Relaxed structures: Pnnm RuP2(010) on R-3c AlF3(10-11)

3 cells of RuP2(010) on 2 of AlF3(10-11), with [100] along [01-1-1]; the film is strained by −0.2% and −4.8% in the plane and +0.9% along its normal. The learned potential PET-MAD placed the film on the substrate, for up to three pairs of terminations. DFT then relaxed up to 6 Å on each side of the interface, with the rest of the substrate held and the rest of the film rigid, and the same atoms of each slab alone.

The interface (20 Al, 60 F, 48 P and 24 Ru atoms), relaxed in r2SCAN+rVV10:
152
Lattice="-2.3976 4.3842 0 -7.1927 -4.3842 0 0 0 57.6" pbc="T T F"
F -0.258 0.2 6.862
F -4.741 0.969 6.951
F -2.261 1.259 8.14
Al -4.094 0.771 8.432
Al -0.448 0.777 8.378
F -7.071 -2.061 8.957
F -3.382 -0.694 8.99
F -8.365 0.071 8.958
F -5.738 0.097 9.397
F -4.139 2.031 9.591
F -1.022 -0.006 9.858
Al -7.223 -0.689 10.126
Al -2.388 -0.945 10.494
F -8.625 -1.727 10.911
F -3.782 -1.838 11.012
F -2.916 0.543 11.348
F -7.65 0.573 11.316
F -6.187 -1.498 11.466
F -3.843 2.887 11.863
Al -4.828 -2.394 12.32
Al -2.367 1.993 12.322
F -5.752 1.086 12.915
F -0.957 1.087 12.915
F -4.311 -0.973 13.313
F -1.913 3.411 13.313
F -5.752 -3.033 13.711
F -3.354 1.351 13.711
Al -7.193 -3.933 14.298
Al -4.795 0.451 14.298
F -1.441 -0.45 14.885
F -6.236 -0.45 14.885
F -7.677 -2.51 15.283
F -5.28 1.875 15.283
F -8.634 -0.185 15.681
F -3.839 -0.185 15.681
Al -7.193 -1.086 16.268
Al -2.398 -1.086 16.268
F -5.752 -1.986 16.855
F -3.354 2.398 16.855
F -6.708 0.338 17.253
F -1.913 0.338 17.253
F -8.149 -1.722 17.651
F -3.354 -1.722 17.651
Al -4.795 -2.622 18.238
Al -2.398 1.762 18.238
F -6.236 -3.523 18.825
F -3.839 0.861 18.825
F -5.28 -1.199 19.223
F -2.882 3.186 19.223
F -6.236 1.126 19.621
F -1.441 1.126 19.621
Al -7.193 -4.159 20.208
Al -4.795 0.225 20.208
F -8.149 -0.675 20.795
F -3.354 -0.675 20.795
F -6.708 -2.735 21.193
F -4.311 1.649 21.193
F -5.707 -0.457 21.576
F -0.945 -0.408 21.59
Al -7.169 -1.311 22.186
Al -2.392 -1.282 22.184
F -3.818 -2.087 22.933
F -1.483 2.357 22.868
F -2.775 0.197 23.142
F -7.356 0.126 23.22
F -6.29 -2.165 23.482
F -3.879 2.441 23.574
Al -2.441 1.611 24.207
Al -4.806 -2.781 24.266
F -0.925 0.914 24.847
F -4.986 -1.219 25.168
F -5.749 1.168 25.285
F -8.062 0.576 25.435
F -2.284 2.994 25.357
F -3.35 0.729 25.48
Al -7.224 -4.192 26.198
Al -4.738 0.095 26.375
F -1.479 -0.12 27.096
F -6.773 -2.855 27.247
F -3.975 -1.157 27.31
P -6.407 0.258 28.434
P -8.827 -1.237 28.456
P -4.094 1.636 28.465
Ru -6.122 -3.439 29.317
Ru -1.307 -0.547 29.313
Ru -3.727 -1.946 29.359
P -5.774 -1.171 29.986
P -3.36 0.275 30.009
P -0.969 1.718 29.994
P -8.16 0.286 31.416
P -5.774 1.748 31.439
P -3.372 3.204 31.422
Ru -8.528 -1.928 32.199
Ru -6.134 -0.463 32.199
Ru -3.73 0.998 32.206
P -6.481 -2.673 32.951
P -4.087 -1.207 32.964
P -1.684 0.25 32.955
P -8.884 -1.222 34.405
P -6.486 0.239 34.405
P -4.089 1.701 34.405
Ru -6.122 -3.386 35.168
Ru -3.724 -1.925 35.168
Ru -1.327 -0.463 35.168
P -5.763 -1.171 35.932
P -3.365 0.29 35.932
P -0.968 1.751 35.932
P -8.161 0.29 37.376
P -5.763 1.752 37.376
P -3.365 3.213 37.376
Ru -8.521 -1.925 38.14
Ru -6.123 -0.463 38.14
Ru -3.726 0.998 38.14
P -6.485 -2.682 38.904
P -4.088 -1.221 38.904
P -1.69 0.241 38.904
P -8.884 -1.222 40.348
P -6.486 0.239 40.348
P -4.089 1.701 40.348
Ru -6.122 -3.386 41.111
Ru -3.724 -1.925 41.111
Ru -1.327 -0.463 41.111
P -5.763 -1.171 41.874
P -3.365 0.29 41.874
P -0.968 1.751 41.874
P -8.161 0.29 43.319
P -5.763 1.752 43.319
P -3.365 3.213 43.319
Ru -8.521 -1.925 44.082
Ru -6.123 -0.463 44.082
Ru -3.726 0.998 44.082
P -6.485 -2.682 44.847
P -4.088 -1.221 44.847
P -1.69 0.241 44.847
P -8.883 -1.216 46.299
P -6.486 0.245 46.299
P -4.088 1.706 46.299
Ru -6.123 -3.394 47.034
Ru -3.726 -1.933 47.034
Ru -1.328 -0.471 47.034
P -5.759 -1.185 47.825
P -3.361 0.276 47.825
P -0.964 1.738 47.825
P -8.153 0.268 49.245
P -5.755 1.729 49.245
P -3.357 3.19 49.245
Ru -8.504 -1.961 49.924
Ru -6.106 -0.5 49.924
Ru -3.709 0.961 49.924
P -6.423 -2.717 50.799
P -4.025 -1.256 50.799
P -1.628 0.205 50.799

The strained slab of Pnnm RuP2(010) alone (48 P and 24 Ru atoms), relaxed in r2SCAN+rVV10:
72
Lattice="-2.3976 4.3842 0 -7.1927 -4.3842 0 0 0 35.84" pbc="T T F"
P -8.821 -1.244 6.695
P -6.423 0.218 6.695
P -4.026 1.679 6.695
Ru -6.098 -3.448 7.644
Ru -3.7 -1.986 7.644
Ru -1.303 -0.525 7.644
P -5.761 -1.173 8.269
P -3.364 0.288 8.269
P -0.966 1.75 8.269
P -8.166 0.284 9.722
P -5.769 1.745 9.722
P -3.371 3.207 9.722
Ru -8.528 -1.923 10.498
Ru -6.131 -0.461 10.498
Ru -3.733 1 10.498
P -6.484 -2.663 11.25
P -4.086 -1.201 11.25
P -1.689 0.26 11.25
P -8.885 -1.22 12.7
P -6.487 0.241 12.7
P -4.09 1.703 12.7
Ru -6.123 -3.384 13.463
Ru -3.725 -1.923 13.463
Ru -1.328 -0.461 13.463
P -5.764 -1.169 14.227
P -3.366 0.292 14.227
P -0.969 1.753 14.227
P -8.162 0.292 15.671
P -5.764 1.754 15.671
P -3.366 3.215 15.671
Ru -8.522 -1.923 16.435
Ru -6.124 -0.461 16.435
Ru -3.727 1 16.435
P -6.486 -2.68 17.199
P -4.089 -1.219 17.199
P -1.691 0.243 17.199
P -8.885 -1.22 18.642
P -6.487 0.241 18.642
P -4.09 1.703 18.642
Ru -6.123 -3.384 19.405
Ru -3.725 -1.923 19.405
Ru -1.328 -0.461 19.405
P -5.764 -1.169 20.169
P -3.366 0.292 20.169
P -0.969 1.753 20.169
P -8.162 0.292 21.613
P -5.764 1.754 21.613
P -3.366 3.215 21.613
Ru -8.522 -1.923 22.377
Ru -6.124 -0.461 22.377
Ru -3.727 1 22.377
P -6.486 -2.68 23.142
P -4.089 -1.219 23.142
P -1.691 0.243 23.142
P -8.884 -1.214 24.593
P -6.487 0.247 24.593
P -4.089 1.708 24.593
Ru -6.124 -3.392 25.329
Ru -3.727 -1.931 25.329
Ru -1.329 -0.469 25.329
P -5.76 -1.183 26.12
P -3.362 0.278 26.12
P -0.964 1.74 26.12
P -8.153 0.27 27.54
P -5.756 1.731 27.54
P -3.358 3.192 27.54
Ru -8.505 -1.959 28.219
Ru -6.107 -0.498 28.219
Ru -3.71 0.963 28.219
P -6.424 -2.716 29.094
P -4.026 -1.254 29.094
P -1.628 0.207 29.094
